Relaxed surfaces of SnLi4 (I4/m)

Miller indices refer to the conventional cell with roughly a = 6.2 Å, c = 4.5 Å. A slab's termination, or an adsorbate's site, needn't be the most stable one. Unless it was free, the lattice is the bulk crystal's, which may come from another functional.

A (101) slab (16 Li and 4 Sn atoms), relaxed in LDA with the first 8 atoms held:
20
Lattice="4.8786 0 0 1.0082 4.7732 0 0 0 27.9021" pbc="T T F"
Li 1.505 4.335 11.37
Sn 3.87 3.138 12.153
Li 1.357 1.941 12.935
Li 3.544 0.639 13.569
Li 2.18 4.002 14.333
Li 4.367 2.7 14.967
Sn 1.854 1.503 15.749
Li 4.22 0.306 16.532
Li 5.261 2.593 7.281
Li 2.583 0.728 7.603
Sn 0.117 0.105 8.552
Li 3.379 3.418 9.316
Li 0.752 2.32 10.013
Li 3.168 0.818 10.664
Li 2.556 3.823 17.238
Li 4.972 2.321 17.89
Li 2.345 1.224 18.586
Sn 5.608 4.537 19.35
Li 3.141 3.913 20.299
Li 0.463 2.048 20.621

A (110) slab (16 Li and 4 Sn atoms), relaxed in LDA:
20
Lattice="4.4357 0 0 2.2178 4.3453 0 0 0 30.6943" pbc="T T F"
Li 4.436 0.664 7.461
Li 2.218 2.34 8.26
Sn 4.436 3.981 8.88
Li 4.436 1.384 9.883
Li 2.218 3.3 10.626
Li 2.218 0.543 11.545
Li 4.436 2.538 12.505
Sn 2.218 4.252 13.192
Li 2.218 1.621 13.958
Li 4.436 3.566 14.893
Li 4.436 0.78 15.801
Li 2.218 2.724 16.736
Sn 2.218 0.093 17.502
Li 4.436 1.807 18.189
Li 2.218 3.802 19.149
Li 2.218 1.045 20.069
Li 4.436 2.961 20.811
Sn 4.436 0.364 21.814
Li 2.218 2.005 22.434
Li 4.436 3.682 23.233

A (310) slab (24 Li and 6 Sn atoms), relaxed in LDA with the first 10 atoms held:
30
Lattice="4.4357 0 0 2.2178 9.7163 0 0 0 24.1762" pbc="T T F"
Li 2.218 0.071 11.027
Li 2.218 7.683 11.046
Sn 4.436 5.83 11.116
Li 4.436 1.873 11.206
Li 2.218 3.976 11.187
Li 4.436 3.797 12.989
Li 2.218 5.9 12.97
Li 4.436 0.09 13.13
Sn 2.218 1.943 13.06
Li 4.436 7.703 13.15
Li 4.436 4.817 6.061
Li 2.218 7.067 7.192
Li 2.218 0.107 7.291
Li 4.436 2.206 7.255
Sn 2.218 4.002 7.305
Li 4.436 4.362 8.882
Sn 2.218 9.581 8.948
Li 2.218 1.945 9.128
Li 4.436 7.792 9.2
Li 2.218 5.75 9.44
Li 4.436 2.023 14.736
Li 4.436 5.828 15.048
Li 4.436 9.697 14.976
Sn 2.218 7.908 15.228
Li 2.218 3.411 15.294
Sn 4.436 3.771 16.871
Li 2.218 5.567 16.922
Li 4.436 7.666 16.885
Li 4.436 0.706 16.984
Li 2.218 2.956 18.116

A (231) slab (28 Li and 7 Sn atoms), relaxed in LDA:
35
Lattice="4.8786 0 0 0.1627 10.7906 0 0 0 25.0468" pbc="T T F"
Li 0.901 1.501 7.371
Li 1.029 9.618 7.358
Li 3.351 2.88 7.496
Sn 3.318 0.064 7.845
Li 3.417 8.235 8.45
Li 1.122 6.277 8.815
Sn 0.999 3.541 9.3
Li 3.488 4.956 9.262
Li 0.82 0.634 9.778
Li 3.411 2.037 9.82
Li 3.378 9.997 10.434
Li 0.713 8.596 10.597
Sn 3.059 7.13 10.894
Li 0.535 5.716 11.214
Li 2.691 4.343 11.588
Li 0.338 2.765 11.944
Li 2.51 1.411 12.352
Sn 0 0 12.523
Li 2.531 9.38 12.695
Li 4.703 8.025 13.103
Li 2.35 6.448 13.459
Li 4.506 5.074 13.833
Sn 1.982 3.661 14.153
Li 4.328 2.195 14.449
Li 1.664 0.794 14.612
Li 1.631 8.754 15.227
Li 4.221 10.156 15.269
Sn 4.043 7.249 15.747
Li 1.553 5.835 15.785
Li 3.919 4.513 16.232
Li 1.624 2.555 16.597
Sn 1.723 10.727 17.202
Li 1.69 7.91 17.55
Li 4.012 1.173 17.689
Li 4.14 9.29 17.676

A (211) slab (24 Li and 6 Sn atoms), relaxed in LDA with the first 12 atoms held:
30
Lattice="4.8786 0 0 1.8538 7.3486 0 0 0 27.97" pbc="T T F"
Li 5.375 2.665 11.485
Li 2.366 0.521 11.812
Li 6.05 5.497 12.417
Sn 2.862 3.186 12.817
Li 4.552 0.875 13.217
Li 3.358 5.851 13.822
Li 5.228 3.707 14.148
Li 2.18 1.335 14.753
Sn 5.724 6.372 15.153
Li 2.536 4.061 15.553
Li 4.367 1.689 16.158
Li 3.211 6.893 16.485
Li 1.899 3.421 7.082
Li 1.979 6.047 7.853
Sn 4.235 4.227 8.198
Li 5.102 1.727 8.53
Li 4.389 6.843 9.118
Li 1.556 4.547 9.742
Li 3.112 2.305 10.072
Sn 1.889 7.304 10.491
Li 3.716 5.066 10.939
Li 4.871 4.492 17.031
Sn 1.818 2.255 17.479
Li 5.474 7.254 17.898
Li 2.151 5.011 18.228
Li 4.197 2.716 18.852
Li 1.631 0.483 19.44
Sn 4.351 5.332 19.772
Li 1.728 3.511 20.117
Li 1.809 6.137 20.888

A (141) slab (32 Li and 8 Sn atoms), relaxed in LDA with the first 14 atoms held:
40
Lattice="7.5788 0 0 -1.4028 7.822 0 0 0 25.5155" pbc="T T F"
Li 0.11 2.332 10.932
Li 3.021 1.48 11.311
Li 5.751 0.62 11.378
Li -0.319 7.591 11.758
Sn 2.387 6.615 12.051
Li 5.092 5.639 12.345
Li 0.425 4.788 12.724
Li 3.155 3.928 12.791
Li 6.067 3.076 13.171
Sn 1.193 2.101 13.464
Li 3.899 1.125 13.757
Li 6.81 0.273 14.137
Li 0.559 7.235 14.204
Li 3.47 6.384 14.584
Li -0.292 6.393 7.173
Li 3.457 6.49 7.297
Sn 1.52 4.559 7.883
Li 4.018 3.733 8.206
Li 1.871 1.809 8.323
Li 6.98 2.778 8.309
Li 4.955 1.059 9.082
Sn 6.061 7.816 9.145
Li 1.262 6.838 9.506
Li -0.758 5.134 9.668
Li 4.102 5.975 9.921
Li 2.264 4.209 10.45
Sn 5.039 3.304 10.663
Sn 6.12 5.411 14.852
Li 1.316 4.506 15.065
Li 7.057 2.74 15.595
Li 4.338 3.582 15.847
Li 2.318 1.877 16.01
Sn 5.098 0.9 16.371
Li 6.203 7.656 16.433
Li 4.178 5.938 17.206
Li 1.708 6.907 17.192
Li -0.438 4.983 17.31
Sn 2.06 4.156 17.633
Li 0.123 2.225 18.218
Li 3.872 2.322 18.343

A (100) slab (20 Li and 5 Sn atoms), relaxed in LDA:
25
Lattice="4.4357 0 0 0 6.1452 0 0 0 29.2436" pbc="T T F"
Li 2.218 0.292 7.1
Li 0 3.383 7.483
Sn 0 6.099 8.496
Li 2.218 4.502 9.269
Li 2.218 0.955 9.894
Li 0 2.433 10.029
Li 0 4.898 10.983
Sn 2.218 3.084 11.671
Li 0 1.393 12.326
Li 2.218 5.655 12.781
Li 0 3.765 13.319
Li 2.218 1.742 14.139
Sn 0 0 14.622
Li 2.218 4.404 15.105
Li 0 2.38 15.925
Li 2.218 0.49 16.463
Li 0 4.752 16.918
Sn 2.218 3.061 17.573
Li 0 1.247 18.261
Li 0 3.713 19.214
Li 2.218 5.19 19.35
Li 2.218 1.643 19.975
Sn 0 0.046 20.748
Li 0 2.762 21.76
Li 2.218 5.853 22.144

A (510) slab (36 Li and 9 Sn atoms), relaxed in LDA with the first 17 atoms held:
45
Lattice="4.4357 0 0 2.2178 15.6671 0 0 0 25.0814" pbc="T T F"
Li 4.436 2.11 10.71
Li 2.218 0.3 10.755
Li 2.218 13.882 11.036
Sn 4.436 12.052 11.336
Li 2.218 10.221 11.635
Li 4.436 8.136 11.916
Li 2.218 6.326 11.961
Li 4.436 4.241 12.241
Sn 2.218 2.41 12.541
Li 4.436 0.58 12.841
Li 4.436 14.162 13.121
Li 2.218 12.351 13.166
Li 4.436 10.266 13.446
Sn 2.218 8.436 13.746
Li 4.436 6.606 14.046
Li 2.218 4.521 14.326
Li 4.436 2.71 14.371
Li 4.436 10.416 6.42
Li 2.218 12.948 7.315
Sn 2.218 9.808 7.763
Li 2.218 0.92 7.939
Li 4.436 8 7.928
Li 2.218 5.903 8.269
Li 4.436 3.434 8.39
Sn 2.218 15.523 8.932
Li 4.436 13.837 9.18
Li 4.436 10.313 9.302
Li 2.218 11.78 9.677
Li 2.218 7.971 9.831
Sn 4.436 5.913 9.927
Li 2.218 4.131 10.391
Li 2.218 0.689 14.69
Sn 2.218 14.574 15.155
Li 4.436 12.517 15.25
Li 4.436 8.707 15.404
Li 2.218 10.175 15.78
Li 2.218 6.65 15.901
Sn 4.436 4.965 16.15
Li 4.436 1.387 16.691
Li 4.436 14.585 16.812
Li 2.218 3.9 17.142
Li 2.218 12.488 17.154
Sn 4.436 10.68 17.319
Li 4.436 7.54 17.766
Li 2.218 10.071 18.661

A (301) slab (48 Li and 12 Sn atoms), relaxed in LDA with the first 22 atoms held:
60
Lattice="7.9467 0 0 3.1947 11.3345 0 0 0 25.438" pbc="T T F"
Sn 7.428 3.114 10.859
Sn 5.052 8.781 10.859
Li 8.866 5.599 11.196
Li 6.49 11.267 11.196
Li 4.647 2.656 11.505
Li 10.218 8.324 11.505
Li 5.975 5.129 12.073
Li 3.599 10.796 12.073
Li 1.757 2.186 12.382
Li 7.327 7.853 12.382
Sn 3.195 4.671 12.719
Sn 8.765 10.338 12.719
Li 7.009 1.489 13.056
Li 4.633 7.156 13.056
Li 8.361 4.213 13.365
Li 5.985 9.881 13.365
Li 4.118 1.019 13.933
Li 9.689 6.686 13.933
Li 5.47 3.743 14.242
Li 3.094 9.41 14.242
Sn 1.338 0.561 14.579
Sn 6.909 6.228 14.579
Li 1.711 1.423 6.921
Li 9.453 8.794 7.049
Li 4.938 0.091 7.367
Sn 10.799 11.091 7.458
Li 2.945 4.665 7.874
Li 6.454 2.122 8.155
Li 3.976 8.054 8.228
Li 8.071 4.579 8.66
Li 5.321 10.547 8.684
Sn 3.591 1.832 8.915
Sn 9.427 6.904 8.944
Li 0.86 1.35 9.466
Li 5.188 4.019 9.528
Li 6.652 6.882 9.514
Li 10.623 9.652 9.587
Li 7.887 9.238 10.043
Li 6.016 0.641 10.275
Li 2.232 3.691 10.297
Li 3.68 6.333 10.514
Li 8.28 8.677 14.924
Li 9.728 11.318 15.141
Li 2.75 3.034 15.163
Li 4.073 5.772 15.395
Li 9.284 5.358 15.851
Li 5.308 8.128 15.924
Li 6.772 10.991 15.91
Li 7.906 2.325 15.972
Sn 5.174 1.843 16.523
Sn 2.533 8.105 16.494
Li 6.639 4.462 16.754
Li 3.889 10.431 16.778
Li 7.984 6.956 17.21
Li 2.312 1.553 17.283
Li 9.015 10.344 17.564
Sn 1.162 3.918 17.98
Li 3.828 3.584 18.071
Li 2.507 6.216 18.389
Li 7.055 2.252 18.517

A (510) slab (36 Li and 9 Sn atoms), relaxed in LDA with the first 18 atoms held:
45
Lattice="4.4357 0 0 2.2178 15.6671 0 0 0 24.8463" pbc="T T F"
Li 2.218 5.726 10.43
Li 4.436 3.915 10.475
Li 2.218 1.83 10.755
Sn 0 0 11.055
Li 4.436 13.837 11.355
Li 2.218 11.752 11.635
Li 4.436 9.941 11.68
Li 2.218 7.856 11.961
Sn 4.436 6.026 12.261
Li 2.218 4.196 12.56
Li 4.436 2.11 12.841
Li 2.218 0.3 12.886
Li 2.218 13.882 13.166
Sn 4.436 12.052 13.466
Li 2.218 10.221 13.766
Li 4.436 8.136 14.046
Li 2.218 6.326 14.091
Li 4.436 4.241 14.371
Li 2.218 14.029 6.478
Li 4.436 4.555 7.65
Sn 4.436 13.027 7.697
Li 2.218 11.433 7.812
Li 4.436 9.727 7.96
Li 2.218 6.952 8.149
Li 4.436 1.827 8.762
Sn 2.218 3.628 8.76
Li 4.436 15.419 9.065
Li 2.218 13.691 9.246
Sn 2.218 9.404 9.702
Li 4.436 11.431 9.762
Li 4.436 7.729 10.112
Sn 2.218 2.41 14.812
Li 4.436 0.433 14.951
Li 2.218 12.342 15.123
Li 4.436 13.809 15.488
Li 4.436 10.33 15.594
Li 4.436 6.732 16.11
Sn 2.218 8.57 16.088
Li 2.218 4.703 16.406
Li 4.436 2.53 16.478
Li 2.218 0.431 16.893
Sn 2.218 14.31 17.038
Li 2.218 11.305 17.514
Li 4.436 8.793 17.761
Li 4.436 13.58 18.328
